Relaxed structures from a DFT study of H at the Σ13 (320)[001] symmetric tilt grain boundary in fcc Cu

They can include metastable forms and reference structures, such as a clean host or a free molecule. Learned potentials proposed many of the starting structures, and made any amorphous part.

A periodic cell (Cu149H), relaxed in r2SCAN with the first 24 atoms held:
150
Lattice="5.3635 6.4461 0 -5.3635 6.4461 0 0 0 25.2424" pbc="T T T"
Cu -1.787 2.502 0
Cu 1.788 2.502 0
Cu -3.575 6.273 0
Cu 0 6.273 0
Cu 3.576 6.273 0
Cu 0 8.948 0
Cu -1.787 4.928 1.133
Cu 1.788 4.928 1.133
Cu 0 11.374 1.133
Cu 0 1.008 1.271
Cu -1.787 7.453 1.271
Cu 1.788 7.454 1.271
Cu 0 3.432 1.736
Cu -1.787 9.878 1.736
Cu 1.788 9.878 1.736
Cu 0 3.432 23.506
Cu -1.787 9.878 23.506
Cu 1.788 9.878 23.506
Cu 0 1.008 23.971
Cu -1.787 7.453 23.971
Cu 1.788 7.454 23.971
Cu -1.787 4.928 24.109
Cu 1.788 4.928 24.109
Cu 0 11.374 24.109
Cu 0 5.944 2.459
Cu 3.576 5.945 2.458
Cu -3.576 5.951 2.455
Cu -3.575 8.445 2.725
Cu 0.002 8.444 2.725
Cu 3.573 8.444 2.724
Cu -1.791 4.418 3.448
Cu 0.004 10.865 3.448
Cu 1.788 4.415 3.45
Cu -0.005 0.5 3.826
Cu -1.783 6.946 3.826
Cu 1.787 6.94 3.825
Cu -0.006 2.945 4.296
Cu -1.782 9.392 4.296
Cu 1.787 9.392 4.302
Cu -3.575 5.434 4.892
Cu -0.001 5.419 4.901
Cu 3.577 5.418 4.9
Cu -3.576 7.922 5.271
Cu 0.01 7.916 5.279
Cu 3.564 7.917 5.28
Cu -1.797 3.929 5.881
Cu 1.788 3.918 5.884
Cu 0.009 10.375 5.88
Cu -1.779 6.419 6.326
Cu 1.787 6.396 6.326
Cu -0.01 12.865 6.326
Cu -0.018 2.454 6.776
Cu -1.771 8.9 6.776
Cu 1.788 8.898 6.807
Cu -3.576 4.926 7.363
Cu -0.007 4.889 7.394
Cu 3.583 4.889 7.394
Cu -3.577 7.419 7.741
Cu 0.029 7.397 7.762
Cu 3.545 7.397 7.762
Cu -1.826 3.431 8.394
Cu 1.787 3.425 8.382
Cu 0.038 9.877 8.394
Cu 1.788 5.849 8.835
Cu -1.782 5.905 8.813
Cu -0.007 12.351 8.813
Cu -0.038 1.975 9.177
Cu -1.751 8.421 9.177
Cu 1.787 8.378 9.305
Cu -3.575 4.449 9.877
Cu -0.07 4.352 9.977
Cu -1.719 10.799 9.976
Cu 0.034 6.888 10.188
Cu 3.541 6.888 10.189
Cu -3.576 6.95 10.167
Cu 1.788 3.001 10.928
Cu -1.994 2.897 11.084
Cu 0.203 9.347 11.081
Cu -1.82 5.446 11.346
Cu 1.788 5.438 11.346
Cu 0.031 11.893 11.346
Cu -0.036 1.541 11.462
Cu -1.753 7.986 11.461
H 1.785 9.099 11.898
Cu -0.032 3.978 12.621
Cu -0.017 6.606 12.574
Cu 3.592 6.608 12.574
Cu -3.575 6.727 12.616
Cu -1.756 10.425 12.62
Cu 1.786 10.601 12.725
Cu 1.788 8.084 13.316
Cu -0.032 1.602 13.726
Cu -1.755 8.048 13.725
Cu -1.787 5.531 13.903
Cu 1.788 5.512 13.856
Cu -0.002 11.977 13.903
Cu -1.821 3.088 14.333
Cu 1.788 3.077 14.322
Cu 0.033 9.534 14.335
Cu 0.07 7.024 14.981
Cu 3.507 7.023 14.982
Cu -3.575 7.04 15.054
Cu -3.576 4.548 15.349
Cu 0.002 4.503 15.315
Cu 3.573 4.503 15.315
Cu 1.788 8.528 15.893
Cu -0.025 2.079 16.032
Cu -1.763 8.525 16.031
Cu -1.757 6.019 16.405
Cu 1.788 5.981 16.414
Cu -0.03 12.465 16.406
Cu -1.806 3.546 16.873
Cu 1.787 3.527 16.877
Cu 0.017 9.992 16.874
Cu -3.575 7.507 17.482
Cu 0.029 7.501 17.45
Cu 3.547 7.502 17.45
Cu -3.577 5.025 17.857
Cu -0.001 4.995 17.861
Cu 3.575 4.995 17.861
Cu 1.788 8.984 18.413
Cu -0.013 2.535 18.453
Cu -1.774 8.981 18.453
Cu -0.012 0.052 18.906
Cu -1.776 6.498 18.906
Cu 1.787 6.487 18.912
Cu -1.797 4.003 19.36
Cu 1.788 3.992 19.362
Cu 0.009 10.449 19.361
Cu -3.575 7.982 19.961
Cu 0.009 7.98 19.952
Cu 3.567 7.981 19.952
Cu -3.576 5.491 20.341
Cu 0 5.479 20.344
Cu 3.575 5.479 20.344
Cu -0.005 2.992 20.941
Cu -1.782 9.438 20.941
Cu 1.788 9.439 20.93
Cu -0.003 0.54 21.413
Cu -1.784 6.985 21.413
Cu 1.788 6.984 21.415
Cu 1.788 4.448 21.792
Cu -1.791 4.453 21.791
Cu 0.002 10.899 21.792
Cu -3.576 8.465 22.512
Cu 0.002 8.466 22.512
Cu 3.573 8.466 22.513
Cu -3.576 5.965 22.786
Cu 0 5.963 22.786
Cu 3.575 5.964 22.786

A slab (Cu150H), relaxed in r2SCAN with the first 24 atoms held:
151
Lattice="5.3635 6.4461 0 -5.3635 6.4461 0 0 0 37.28" pbc="T T F"
Cu 0.001 3.443 16.398
Cu -1.787 9.889 16.398
Cu 1.788 9.889 16.398
Cu 0.001 1.024 16.873
Cu -1.787 7.47 16.873
Cu 1.788 7.47 16.873
Cu -1.787 4.942 17.011
Cu 1.788 4.942 17.011
Cu 0.001 11.388 17.011
Cu -1.787 2.52 18.138
Cu 1.788 2.519 18.138
Cu -3.575 6.287 18.144
Cu 0.001 6.287 18.144
Cu 3.576 6.287 18.144
Cu 0.001 8.966 18.138
Cu -1.787 4.937 19.281
Cu 1.788 4.937 19.281
Cu 0.001 11.383 19.281
Cu 0.001 1.023 19.424
Cu -1.787 7.469 19.424
Cu 1.788 7.469 19.424
Cu 0.001 3.444 19.907
Cu -1.787 9.89 19.907
Cu 1.788 9.89 19.907
H -3.572 8.322 6.053
Cu 0.073 1.489 6.492
Cu -1.856 7.935 6.492
Cu 1.79 7.966 6.513
Cu -1.774 5.446 6.945
Cu 1.79 5.51 6.94
Cu -0.009 11.893 6.945
Cu 1.79 3.016 7.323
Cu -1.755 2.969 7.363
Cu -0.028 9.416 7.363
Cu -0.025 6.958 7.804
Cu 3.606 6.957 7.804
Cu -3.573 6.902 7.875
Cu -3.573 4.428 8.268
Cu 0.015 4.458 8.29
Cu 3.565 4.458 8.29
Cu -0.001 2.003 8.886
Cu -1.783 8.449 8.886
Cu 1.79 8.447 8.865
Cu -1.778 5.958 9.343
Cu 1.79 5.973 9.339
Cu -0.005 12.405 9.344
Cu -1.787 3.485 9.827
Cu 1.79 3.48 9.805
Cu 0.002 9.931 9.826
Cu -3.574 7.453 10.348
Cu 0.006 7.446 10.35
Cu 3.572 7.446 10.35
Cu -3.574 4.964 10.795
Cu 0.004 4.965 10.796
Cu 3.575 4.965 10.796
Cu -0.001 2.488 11.343
Cu -1.784 8.934 11.343
Cu 1.789 8.932 11.333
Cu 0.002 0.013 11.822
Cu -1.788 6.46 11.822
Cu 1.789 6.455 11.829
Cu -1.788 3.964 12.284
Cu 1.789 3.963 12.272
Cu 0.002 10.41 12.284
Cu -3.575 7.951 12.85
Cu 0.003 7.95 12.852
Cu 3.575 7.95 12.852
Cu -3.574 5.461 13.261
Cu -0.001 5.46 13.261
Cu 3.579 5.46 13.261
Cu 0.002 2.973 13.838
Cu -1.787 9.419 13.838
Cu 1.789 9.418 13.833
Cu 0.001 0.526 14.319
Cu -1.786 6.972 14.319
Cu 1.789 6.972 14.323
Cu -1.788 4.44 14.704
Cu 1.789 4.44 14.699
Cu 0.003 10.886 14.704
Cu -3.575 8.463 15.409
Cu 0.001 8.464 15.409
Cu 3.576 8.463 15.41
Cu -3.575 5.968 15.693
Cu 0 5.967 15.693
Cu 3.577 5.967 15.693
Cu -3.575 5.968 20.596
Cu 0.001 5.968 20.596
Cu 3.576 5.968 20.596
Cu -3.575 8.463 20.885
Cu 0 8.463 20.882
Cu 3.576 8.463 20.883
Cu -1.787 4.442 21.593
Cu 1.789 4.442 21.594
Cu 0.001 10.888 21.593
Cu 0.001 0.527 21.972
Cu -1.787 6.973 21.972
Cu 1.789 6.973 21.972
Cu 0.001 2.973 22.459
Cu -1.787 9.419 22.46
Cu 1.789 9.419 22.46
Cu -3.574 5.462 23.028
Cu 0.001 5.462 23.028
Cu 3.577 5.463 23.028
Cu -3.574 7.952 23.445
Cu 0.002 7.952 23.443
Cu 3.577 7.952 23.443
Cu -1.786 3.965 24.016
Cu 1.789 3.964 24.017
Cu 0.001 10.411 24.016
Cu 0.001 0.014 24.469
Cu -1.787 6.46 24.469
Cu 1.789 6.46 24.469
Cu 0.001 2.487 24.959
Cu -1.787 8.933 24.959
Cu 1.789 8.933 24.96
Cu -3.575 4.965 25.487
Cu 0.001 4.965 25.487
Cu 3.577 4.965 25.487
Cu -3.574 7.453 25.946
Cu 0.002 7.453 25.945
Cu 3.577 7.454 25.945
Cu -1.786 3.478 26.482
Cu 1.789 3.477 26.483
Cu 0.001 9.923 26.482
Cu -1.786 5.962 26.953
Cu 1.79 5.962 26.953
Cu 0.002 12.408 26.953
Cu 0.002 2.004 27.442
Cu -1.786 8.45 27.442
Cu 1.79 8.45 27.442
Cu -3.574 4.474 27.95
Cu 0.002 4.474 27.95
Cu 3.578 4.474 27.95
Cu -3.574 6.972 28.416
Cu 0.002 6.972 28.416
Cu 3.578 6.972 28.416
Cu -1.785 2.975 29
Cu 1.791 2.975 29
Cu 0.003 9.421 29
Cu -1.785 5.461 29.464
Cu 1.791 5.461 29.464
Cu 0.002 11.907 29.464
Cu 0.002 1.508 29.916
Cu -1.786 7.954 29.916
Cu 1.79 7.954 29.916
Cu 0.003 3.99 30.352
Cu -1.785 10.436 30.353
Cu 1.79 10.436 30.352
Cu -3.574 6.47 30.772
Cu 0.003 6.47 30.772
Cu 3.578 6.469 30.772

A slab (Cu149H), relaxed in r2SCAN with the first 24 atoms held:
150
Lattice="5.3635 6.4461 0 -5.3635 6.4461 0 0 0 37.28" pbc="T T F"
Cu 0.001 3.443 16.398
Cu -1.787 9.889 16.398
Cu 1.788 9.889 16.398
Cu 0.001 1.024 16.873
Cu -1.787 7.47 16.873
Cu 1.788 7.47 16.873
Cu -1.787 4.942 17.011
Cu 1.788 4.942 17.011
Cu 0.001 11.388 17.011
Cu -1.787 2.52 18.138
Cu 1.788 2.519 18.138
Cu -3.575 6.287 18.144
Cu 0.001 6.287 18.144
Cu 3.576 6.287 18.144
Cu 0.001 8.966 18.138
Cu -1.787 4.937 19.281
Cu 1.788 4.937 19.281
Cu 0.001 11.383 19.281
Cu 0.001 1.023 19.424
Cu -1.787 7.469 19.424
Cu 1.788 7.469 19.424
Cu 0.001 3.444 19.907
Cu -1.787 9.89 19.907
Cu 1.788 9.89 19.907
Cu 0.003 1.496 6.511
Cu -1.786 7.941 6.509
Cu 1.789 7.942 6.511
Cu -1.786 5.474 6.939
Cu 1.79 5.474 6.94
Cu 0.002 11.92 6.94
Cu -1.786 2.986 7.36
Cu 1.79 2.986 7.359
Cu 0.001 9.431 7.36
Cu -3.573 6.943 7.829
Cu 0.001 6.943 7.829
Cu 3.578 6.944 7.83
Cu -3.574 4.455 8.282
Cu 0.002 4.455 8.282
Cu 3.577 4.456 8.283
Cu 0.002 2.005 8.867
Cu -1.786 8.451 8.866
Cu 1.79 8.452 8.867
Cu -1.786 5.961 9.347
Cu 1.789 5.961 9.347
Cu 0.002 12.407 9.348
Cu -1.786 3.485 9.825
Cu 1.789 3.485 9.824
Cu 0.001 9.931 9.825
Cu -3.574 7.449 10.347
Cu 0.001 7.449 10.346
Cu 3.577 7.449 10.348
Cu -3.574 4.963 10.797
Cu 0.001 4.963 10.797
Cu 3.577 4.963 10.798
Cu 0.001 2.487 11.333
Cu -1.787 8.933 11.334
Cu 1.789 8.933 11.333
Cu 0.001 0.013 11.824
Cu -1.787 6.459 11.824
Cu 1.788 6.459 11.824
Cu -1.787 3.963 12.284
Cu 1.788 3.963 12.284
Cu 0.001 10.409 12.285
Cu 0.001 7.951 12.85
Cu -3.574 7.95 12.85
Cu 3.576 7.951 12.851
Cu -3.574 5.46 13.259
Cu 0.001 5.46 13.259
Cu 3.576 5.461 13.26
Cu 0.001 2.971 13.834
Cu -1.787 9.417 13.834
Cu 1.789 9.418 13.834
Cu 0.001 0.527 14.32
Cu -1.787 6.973 14.32
Cu 1.788 6.972 14.32
Cu -1.787 4.44 14.703
Cu 1.789 4.44 14.703
Cu 0.001 10.886 14.704
Cu -3.575 8.464 15.411
Cu 0 8.463 15.411
Cu 3.576 8.463 15.413
Cu -3.575 5.968 15.691
Cu 0.001 5.967 15.692
Cu 3.576 5.968 15.693
Cu -3.577 5.969 20.596
Cu 0.001 5.97 20.594
Cu 3.579 5.968 20.597
Cu -3.576 8.463 20.883
Cu 0.002 8.463 20.884
Cu 3.577 8.464 20.883
Cu -1.787 4.444 21.593
Cu 1.789 4.44 21.593
Cu 0.003 10.886 21.592
Cu -0.001 0.526 21.981
Cu -1.787 6.973 21.973
Cu 1.793 6.972 21.97
Cu -0.001 2.973 22.459
Cu -1.785 9.417 22.457
Cu 1.791 9.419 22.463
Cu -3.578 5.465 23.028
Cu 0.004 5.465 23.025
Cu 3.578 5.459 23.03
Cu 0.008 7.95 23.442
Cu -3.578 7.952 23.442
Cu 3.578 7.953 23.449
Cu -1.786 3.969 24.013
Cu 1.791 3.962 24.015
Cu 0.001 10.408 24.013
Cu -0.006 0.01 24.487
Cu -1.787 6.462 24.468
Cu 1.798 6.46 24.468
Cu -1.786 8.929 24.949
Cu 0.001 2.489 24.96
Cu 1.792 8.936 24.965
Cu -3.581 4.969 25.485
Cu 0.008 4.97 25.481
Cu 3.581 4.96 25.496
Cu -3.588 7.453 25.939
Cu 0.01 7.452 25.943
Cu 3.58 7.451 25.961
Cu -1.784 3.481 26.474
Cu 1.797 3.474 26.479
Cu 0.002 9.921 26.479
Cu -1.787 5.963 26.94
Cu 1.806 5.963 26.955
Cu -0.009 12.399 26.998
Cu -0.016 2.001 27.445
Cu -1.786 8.446 27.419
Cu 1.808 8.445 27.445
Cu -3.58 4.471 27.942
Cu 0.012 4.469 27.928
Cu 3.584 4.482 27.979
Cu -3.579 6.968 28.396
Cu 0.014 6.963 28.4
Cu 3.585 6.95 28.501
Cu -1.806 2.98 29.007
Cu 1.784 2.974 28.979
Cu -0.011 9.408 28.972
Cu -1.772 5.446 29.414
Cu 1.82 5.475 29.464
Cu -0.066 11.91 29.557
Cu 0.015 1.532 29.877
Cu -1.806 7.925 29.889
Cu 1.775 7.956 29.884
Cu 0.013 4.004 30.333
Cu -1.829 10.359 30.339
Cu 1.761 10.434 30.374
Cu -0.023 6.465 30.745
Cu -3.543 6.453 30.759
H 0.746 11.643 31.118

A slab (Cu149), relaxed in r2SCAN with the first 24 atoms held:
149
Lattice="5.3635 6.4461 0 -5.3635 6.4461 0 0 0 37.28" pbc="T T F"
Cu 0.001 3.443 16.398
Cu -1.787 9.889 16.398
Cu 1.788 9.889 16.398
Cu 0.001 1.024 16.873
Cu -1.787 7.47 16.873
Cu 1.789 7.47 16.873
Cu -1.787 4.942 17.011
Cu 1.788 4.942 17.011
Cu 0.001 11.389 17.011
Cu -1.787 2.519 18.138
Cu 1.788 2.519 18.138
Cu -3.575 6.287 18.144
Cu 0.001 6.287 18.144
Cu 3.576 6.287 18.144
Cu 0.001 8.966 18.138
Cu -1.787 4.937 19.281
Cu 1.788 4.937 19.281
Cu 0.001 11.383 19.281
Cu 0.001 1.022 19.424
Cu -1.787 7.469 19.424
Cu 1.788 7.469 19.424
Cu 0.001 3.444 19.907
Cu -1.787 9.89 19.907
Cu 1.789 9.89 19.907
Cu 0.003 1.495 6.512
Cu -1.785 7.94 6.511
Cu 1.79 7.941 6.512
Cu -1.785 5.473 6.941
Cu 1.79 5.473 6.941
Cu 0.002 11.92 6.942
Cu -1.786 2.985 7.361
Cu 1.791 2.984 7.361
Cu 0.002 9.43 7.362
Cu -3.573 6.943 7.83
Cu 0.002 6.943 7.83
Cu 3.578 6.943 7.831
Cu -3.573 4.455 8.283
Cu 0.003 4.454 8.283
Cu 3.578 4.455 8.284
Cu 0.002 2.005 8.867
Cu -1.786 8.451 8.867
Cu 1.79 8.451 8.867
Cu -1.786 5.96 9.348
Cu 1.79 5.961 9.348
Cu 0.002 12.407 9.348
Cu -1.786 3.484 9.825
Cu 1.79 3.484 9.825
Cu 0.001 9.93 9.826
Cu -3.574 7.449 10.348
Cu 0.001 7.449 10.347
Cu 3.577 7.449 10.349
Cu -3.574 4.963 10.799
Cu 0.002 4.962 10.798
Cu 3.577 4.963 10.799
Cu 0.001 2.487 11.334
Cu -1.786 8.933 11.334
Cu 1.789 8.933 11.334
Cu 0.001 0.013 11.824
Cu -1.786 6.459 11.825
Cu 1.789 6.459 11.824
Cu -1.787 3.963 12.285
Cu 1.789 3.963 12.285
Cu 0.001 10.409 12.285
Cu -3.574 7.951 12.851
Cu 0.001 7.95 12.851
Cu 3.577 7.951 12.851
Cu -3.574 5.461 13.26
Cu 0.002 5.461 13.26
Cu 3.577 5.461 13.261
Cu 0.001 2.972 13.834
Cu -1.786 9.418 13.834
Cu 1.789 9.418 13.834
Cu 0.001 0.527 14.32
Cu -1.787 6.973 14.321
Cu 1.789 6.973 14.32
Cu -1.786 4.441 14.703
Cu 1.789 4.44 14.703
Cu 0.002 10.886 14.703
Cu -3.575 8.464 15.411
Cu 0.001 8.464 15.411
Cu 3.577 8.464 15.412
Cu -3.575 5.968 15.692
Cu 0.001 5.968 15.692
Cu 3.576 5.968 15.693
Cu -3.575 5.968 20.596
Cu 0.001 5.969 20.596
Cu 3.577 5.968 20.598
Cu -3.575 8.462 20.883
Cu 0.001 8.463 20.883
Cu 3.577 8.463 20.883
Cu -1.786 4.443 21.593
Cu 1.789 4.441 21.592
Cu 0.002 10.887 21.592
Cu 0 0.526 21.971
Cu -1.787 6.972 21.974
Cu 1.79 6.973 21.971
Cu 0 2.972 22.461
Cu -1.786 9.417 22.458
Cu 1.79 9.418 22.461
Cu -3.576 5.462 23.027
Cu 0.004 5.462 23.027
Cu 3.577 5.459 23.03
Cu -3.577 7.949 23.444
Cu 0.005 7.949 23.445
Cu 3.578 7.95 23.445
Cu -1.786 3.966 24.014
Cu 1.79 3.962 24.015
Cu 0.001 10.408 24.015
Cu -0.003 0.012 24.468
Cu -1.786 6.458 24.47
Cu 1.794 6.458 24.468
Cu -0.001 2.486 24.961
Cu -1.787 8.927 24.953
Cu 1.791 8.932 24.961
Cu -3.579 4.966 25.485
Cu 0.006 4.966 25.485
Cu 3.577 4.958 25.492
Cu -3.581 7.449 25.945
Cu 0.009 7.449 25.945
Cu 3.577 7.449 25.956
Cu -1.786 3.478 26.476
Cu 1.79 3.471 26.48
Cu 0 9.918 26.48
Cu -1.786 5.961 26.949
Cu 1.802 5.961 26.956
Cu -0.01 12.407 26.956
Cu -0.01 1.997 27.444
Cu -1.786 8.444 27.431
Cu 1.802 8.443 27.444
Cu -3.577 4.471 27.939
Cu 0.006 4.471 27.938
Cu 3.578 4.482 27.961
Cu -3.579 6.964 28.41
Cu 0.008 6.963 28.41
Cu 3.578 6.949 28.494
Cu -1.785 2.964 28.993
Cu 1.793 2.974 28.986
Cu 0 9.421 28.986
Cu -1.785 5.44 29.444
Cu 1.821 5.469 29.463
Cu -0.028 11.915 29.464
Cu 0.016 1.502 29.886
Cu -1.785 7.937 29.9
Cu 1.777 7.949 29.886
Cu 0.019 3.988 30.334
Cu -1.785 10.396 30.323
Cu 1.775 10.434 30.334
Cu -0.012 6.45 30.751
Cu -3.559 6.45 30.751

A slab (Cu150H), relaxed in r2SCAN with the first 24 atoms held:
151
Lattice="5.3635 6.4461 0 -5.3635 6.4461 0 0 0 37.28" pbc="T T F"
Cu 0.001 3.443 16.398
Cu -1.787 9.889 16.398
Cu 1.788 9.889 16.398
Cu 0.001 1.024 16.873
Cu -1.787 7.47 16.873
Cu 1.788 7.47 16.873
Cu -1.787 4.942 17.011
Cu 1.788 4.942 17.011
Cu 0.001 11.388 17.011
Cu -1.787 2.52 18.138
Cu 1.788 2.519 18.138
Cu -3.575 6.287 18.144
Cu 0.001 6.287 18.144
Cu 3.576 6.287 18.144
Cu 0.001 8.966 18.138
Cu -1.787 4.937 19.281
Cu 1.788 4.937 19.281
Cu 0.001 11.383 19.281
Cu 0.001 1.023 19.424
Cu -1.787 7.469 19.424
Cu 1.788 7.469 19.424
Cu 0.001 3.444 19.907
Cu -1.787 9.89 19.907
Cu 1.788 9.89 19.907
H 1.799 4.038 6.014
Cu -0.026 1.484 6.502
Cu -1.756 7.929 6.502
Cu 1.79 7.925 6.518
Cu 1.79 5.434 6.872
Cu -1.798 5.481 6.949
Cu 0.015 11.928 6.949
Cu 1.791 3.005 7.267
Cu -1.798 2.985 7.372
Cu 0.014 9.431 7.371
Cu 0.011 6.942 7.837
Cu 3.569 6.942 7.838
Cu -3.573 6.97 7.829
Cu -3.573 4.464 8.295
Cu -0.015 4.465 8.301
Cu 3.595 4.465 8.3
Cu 0.012 2.013 8.86
Cu 1.79 8.448 8.873
Cu -1.795 8.459 8.86
Cu 1.79 5.961 9.328
Cu -1.787 5.967 9.352
Cu 0.003 12.413 9.352
Cu -1.785 3.482 9.827
Cu 1.79 3.483 9.803
Cu 0.001 9.928 9.827
Cu -3.574 7.453 10.348
Cu -0.002 7.452 10.352
Cu 3.581 7.452 10.352
Cu -3.574 4.967 10.801
Cu 0.008 4.964 10.794
Cu 3.571 4.964 10.794
Cu 0.003 2.488 11.336
Cu -1.788 8.934 11.336
Cu 1.789 8.936 11.332
Cu 0.001 0.016 11.824
Cu -1.786 6.462 11.823
Cu 1.789 6.461 11.82
Cu -1.784 3.967 12.282
Cu 1.789 3.964 12.278
Cu -0.002 10.413 12.282
Cu -3.575 7.954 12.848
Cu 0.003 7.954 12.854
Cu 3.575 7.954 12.854
Cu -3.574 5.462 13.262
Cu 0.002 5.463 13.257
Cu 3.577 5.464 13.256
Cu 0.001 2.973 13.836
Cu -1.786 9.42 13.836
Cu 1.789 9.42 13.831
Cu 0.001 0.529 14.319
Cu -1.787 6.975 14.319
Cu 1.789 6.973 14.323
Cu -1.787 4.441 14.703
Cu 1.789 4.444 14.699
Cu 0.001 10.887 14.703
Cu -3.575 8.465 15.409
Cu 0.001 8.465 15.413
Cu 3.575 8.464 15.414
Cu -3.575 5.969 15.693
Cu -0.001 5.968 15.691
Cu 3.577 5.968 15.691
Cu -3.575 5.968 20.595
Cu 0.001 5.968 20.595
Cu 3.576 5.968 20.595
Cu -3.575 8.463 20.884
Cu 0.001 8.463 20.883
Cu 3.576 8.463 20.883
Cu -1.786 4.441 21.593
Cu 1.789 4.442 21.595
Cu 0.001 10.887 21.592
Cu 0.001 0.526 21.971
Cu -1.787 6.973 21.971
Cu 1.789 6.973 21.972
Cu 0.001 2.972 22.46
Cu -1.787 9.418 22.459
Cu 1.789 9.418 22.459
Cu -3.574 5.462 23.026
Cu 0.001 5.462 23.027
Cu 3.578 5.462 23.027
Cu -3.574 7.951 23.444
Cu 0.001 7.951 23.444
Cu 3.578 7.951 23.443
Cu -1.787 3.964 24.015
Cu 1.789 3.964 24.017
Cu 0.001 10.41 24.015
Cu 0.001 0.014 24.468
Cu -1.787 6.46 24.468
Cu 1.789 6.46 24.469
Cu 0.001 2.486 24.959
Cu -1.787 8.932 24.959
Cu 1.789 8.932 24.959
Cu -3.574 4.965 25.486
Cu 0.001 4.964 25.486
Cu 3.577 4.964 25.486
Cu -3.574 7.453 25.946
Cu 0.001 7.452 25.945
Cu 3.577 7.453 25.945
Cu -1.786 3.477 26.482
Cu 1.789 3.477 26.484
Cu 0.001 9.923 26.482
Cu -1.786 5.962 26.953
Cu 1.79 5.961 26.953
Cu 0.002 12.408 26.953
Cu 0.002 2.003 27.442
Cu -1.786 8.449 27.442
Cu 1.79 8.449 27.441
Cu -3.574 4.474 27.949
Cu 0.002 4.474 27.95
Cu 3.578 4.473 27.949
Cu -3.573 6.971 28.416
Cu 0.002 6.971 28.416
Cu 3.578 6.971 28.416
Cu -1.785 2.974 28.999
Cu 1.791 2.974 29
Cu 0.002 9.42 28.999
Cu -1.785 5.46 29.464
Cu 1.791 5.46 29.464
Cu 0.002 11.906 29.463
Cu 0.002 1.507 29.915
Cu -1.785 7.953 29.916
Cu 1.79 7.953 29.915
Cu 0.003 3.989 30.352
Cu -1.785 10.435 30.353
Cu 1.79 10.435 30.352
Cu -3.574 6.468 30.771
Cu 0.003 6.468 30.771
Cu 3.578 6.468 30.772
